Trigonal Pb2MgI6 from first principles

This crystal was built from Pb2CdI6 (P-31m; itself a constructed crystal) by replacing Cd by Mg.

Method
HSE06+D3: hybrid DFT (VASP), gave the structure
G0W0@r2SCAN: many-body GW (VASP), at the HSE06+D3 geometry
r2SCAN+D3(BJ): meta-GGA DFT (our DFT code), relaxed for itself

Computing times, on virtual CPUs of a shared AMD EPYC server
Method | k-points | One run
HSE06+D3 (VASP) | 2×2×2 | not given
r2SCAN+D3(BJ) (our DFT code) | 4×4×4 | 47 s on 1 CPU
r2SCAN+rVV10 (VASP) | 4×4×4 | not given
SCAN+rVV10 (VASP) | 4×4×4 | not given
DSH (VASP) | 2×2×2 | not given
G0W0@r2SCAN (VASP) | 2×2×2 | not given
evGW0@r2SCAN (VASP) | 2×2×2 | not given
One run is the wall time to compute the 9-atom cell from scratch, at fixed geometry with those k-points, plus any analysis of its bands, orbitals and charges, which differs between methods. One run of DSH (VASP) leaves out the run for its permittivity. Semilocal runs correct the energies, forces and stresses of HSE06+D3 (VASP) for a coarse k-mesh, and a single run's time leaves them out.

The G0W0@r2SCAN gap is rough, as its basis and k-mesh aren't fully converged. Spin-orbit coupling is left out of the properties listed below, though the crystal holds I and Pb. The formation energy's elemental references include the I2 molecule. HSE06+D3 (VASP): In tests on layered crystals, this functional mostly had a layer's own lattice within 1%, but put the layers 2 to 3% too far apart. The HSE06+D3 k-mesh is coarse, which can put its gap about 0.05 eV off.

Properties
Property | Method and value
Band gap (eV) | HSE06+D3 gives 3.24, G0W0@r2SCAN gives 3.80, r2SCAN+D3(BJ) gives 2.91
Formation energy (eV/atom) | r2SCAN+D3(BJ) gives −1.145
Volume per atom (Å³) | HSE06+D3 gives 41.69, r2SCAN+D3(BJ) gives 40.64
Harmonic-mean electron mass (m_e) | r2SCAN+D3(BJ) gives 0.423

In HSE06+D3 the gap is direct; the valence edge is mainly I p; the conduction edge is mainly Pb p. The self-consistent evGW0@r2SCAN in the program VASP gives a band gap of 3.87 eV. The machine-learned potential PET-OMAD-S+D3(BJ) disagrees on the volume per atom, giving 36.07 Å³.

Stability
At 0 K, HSE06+D3 finds no imaginary vibration at the zone centre.

Structure
The crystal is trigonal (P-31m). Its primitive cell in extended XYZ format, in Å:
9
Lattice="7.7836 0 0 -3.8918 6.7408 0 0 0 7.1506" pbc="T T T"
Mg 0 0 0
I 2.372 0 1.75
I 5.412 0 5.4
I -1.186 2.054 1.75
I -2.706 4.687 5.4
I 2.706 4.687 1.75
I 1.186 2.054 5.4
Pb 0 4.494 0
Pb 3.892 2.247 0